Relaxed crystal structures

ScVN2 (P63/mmc), relaxed in r2SCAN:
{"group": "P6_3/mmc", "cell": {"a": 2.96, "c": 10.203}, "sites": [["Sc", "2a", 0, 0, 0], ["V", "2d", "1/3", "2/3", 0.75], ["N", "4f", "1/3", "2/3", 0.1305]]}

ScBeB2 (Cmcm), relaxed in r2SCAN:
{"group": "Cmcm", "cell": {"a": 3.388, "b": 13.85, "c": 3.231}, "sites": [["Sc", "4c", 0, 0.1, 0.25], ["Be", "4c", 0, 0.749, 0.25], ["B", "4c", 0, 0.3378, 0.25], ["B", "4c", 0, 0.4667, 0.25]]}

ScBe2B (Cmcm), relaxed in r2SCAN:
{"group": "Cmcm", "cell": {"a": 3.364, "b": 14.925, "c": 3.437}, "sites": [["Sc", "4c", 0, 0.1152, 0.25], ["Be", "4c", 0, 0.7504, 0.25], ["B", "4c", 0, 0.3279, 0.25], ["Be", "4c", 0, 0.4586, 0.25]]}

ScBeB2 (P-3m1), relaxed in r2SCAN:
{"group": "P-3m1", "cell": {"a": 3.229, "c": 9.182}, "sites": [["Sc", "2c", 0, 0, 0.195], ["B", "2d", "1/3", "2/3", 0.0009], ["B", "2d", "1/3", "2/3", 0.3625], ["Be", "2d", "1/3", "2/3", 0.5703]]}

MgScN2 (R-3m), relaxed in r2SCAN:
{"group": "R-3m", "cell": {"a": 3.169, "c": 15.231}, "sites": [["Sc", "3a", 0, 0, 0], ["Mg", "3b", 0, 0, 0.5], ["N", "6c", 0, 0, 0.2524]]}

ScBe2B (Cmcm), relaxed in r2SCAN:
{"group": "Cmcm", "cell": {"a": 3.58, "b": 15.267, "c": 3.166}, "sites": [["Sc", "4c", 0, 0.0913, 0.25], ["Be", "4c", 0, 0.7549, 0.25], ["Be", "4c", 0, 0.3421, 0.25], ["B", "4c", 0, 0.4728, 0.25]]}

ScCoB2 (Cmcm), relaxed in r2SCAN:
{"group": "Cmcm", "cell": {"a": 3.527, "b": 13.991, "c": 3.25}, "sites": [["Sc", "4c", 0, 0.0956, 0.25], ["Co", "4c", 0, 0.7493, 0.25], ["B", "4c", 0, 0.3349, 0.25], ["B", "4c", 0, 0.4681, 0.25]]}
